Relaxed crystal structures

LiBaAs (P-6m2), relaxed in r2SCAN:
{"group": "P-6m2", "cell": {"a": 4.526, "c": 4.595}, "sites": [["Ba", "1a", 0, 0, 0], ["Li", "1d", "1/3", "2/3", 0.5], ["As", "1f", "2/3", "1/3", 0.5]]}

LiSrSb (P63/mmc), relaxed in r2SCAN:
{"group": "P6_3/mmc", "cell": {"a": 4.796, "c": 8.49}, "sites": [["Sr", "2a", 0, 0, 0], ["Li", "2d", "1/3", "2/3", 0.75], ["Sb", "2c", "1/3", "2/3", 0.25]]}

LiSrBi (P63/mmc), relaxed in r2SCAN:
{"group": "P6_3/mmc", "cell": {"a": 4.887, "c": 8.591}, "sites": [["Sr", "2a", 0, 0, 0], ["Li", "2d", "1/3", "2/3", 0.75], ["Bi", "2c", "1/3", "2/3", 0.25]]}

LiCaSb (P63mc), relaxed in r2SCAN:
{"group": "P6_3mc", "cell": {"a": 4.691, "c": 7.785}, "sites": [["Ca", "2a", 0, 0, 0], ["Li", "2b", "1/3", "2/3", 0.7366], ["Sb", "2b", "1/3", "2/3", 0.2582]]}

LiCaSb (P63/mmc), relaxed in r2SCAN:
{"group": "P6_3/mmc", "cell": {"a": 4.687, "c": 7.805}, "sites": [["Ca", "2a", 0, 0, 0], ["Li", "2d", "1/3", "2/3", 0.75], ["Sb", "2c", "1/3", "2/3", 0.25]]}

LiCaAs (P63/mmc), relaxed in r2SCAN:
{"group": "P6_3/mmc", "cell": {"a": 4.362, "c": 7.526}, "sites": [["Ca", "2a", 0, 0, 0], ["Li", "2d", "1/3", "2/3", 0.75], ["As", "2c", "1/3", "2/3", 0.25]]}
